Relaxed point defects in Na2CdO2 (C2/c)

Each is one defect in a periodic cell, named by the atoms that it adds and removes. Nearby atoms may have rearranged, and its site needn't be the most stable one. Unless it was free, the lattice is the bulk crystal's, which may come from another functional.

One Cd vacancy (Cd11Na24O24, net moment 2 μB), relaxed in r2SCAN:
59
Lattice="-10.1229 0 0.0011 -1.7833 8.5669 -5.1646 0 -17.1338 0" pbc="T T T"
O -10.956 -4.379 -4.966
O -11.1 1.315 -4.864
O -6.006 -7.249 -4.842
O -6.007 -1.581 -4.833
O -6.026 4.177 -4.832
O -11.092 7.055 -4.841
Cd -7.664 -8.27 -3.873
Na -11.32 -7.861 -3.874
Na -4.008 -7.861 -3.872
Na -9.138 -5.211 -3.895
Na -6.191 -5.211 -3.851
Cd -7.664 -2.587 -3.873
Na -11.258 -2.397 -3.851
Na -4.071 -2.397 -3.894
Cd -2.603 0.266 -3.873
Na -9.18 0.508 -3.885
Na -6.149 0.508 -3.861
Cd -7.664 3.113 -3.873
Na -4.081 3.367 -3.896
Cd -2.603 6.01 -3.873
Na -9.182 6.28 -3.861
Na -6.147 6.28 -3.885
Na -11.248 3.367 -3.85
O -4.237 -10.079 -2.904
O -9.322 -7.249 -2.904
O -9.321 -1.581 -2.913
O -4.229 1.315 -2.881
O -9.303 4.177 -2.914
O -4.373 -4.379 -2.779
O -2.608 -12.748 -2.271
O -7.649 -9.875 -2.269
O -7.672 -4.211 -2.264
O -2.625 -1.379 -2.285
O -7.692 1.525 -2.263
O -2.672 -7.152 -2.076
Na -7.744 -11.951 -1.357
Na -0.717 -6.212 -1.371
Na -0.679 -0.637 -1.352
Na -5.728 -14.84 -1.324
Cd -9.323 -14.529 -1.274
Na -0.689 -12.001 -1.281
Cd -4.27 -11.724 -1.323
Na -5.699 -9.075 -1.344
Cd -9.326 -8.866 -1.302
Na -7.818 -6.273 -1.257
Cd -4.223 -5.962 -1.307
Na -2.733 -3.434 -1.301
Cd -9.275 -3.157 -1.258
Cd -4.219 -0.299 -1.279
Na -2.705 -14.779 -1.211
Na -2.743 -9.204 -1.23
Na -5.801 -3.384 -1.224
Na -7.846 -0.508 -1.237
O -0.75 -15.719 -0.506
O -5.874 -12.777 -0.317
O -0.798 -9.946 -0.297
O -5.854 -7.042 -0.318
O -0.815 -4.181 -0.311
O -5.896 -1.308 -0.312
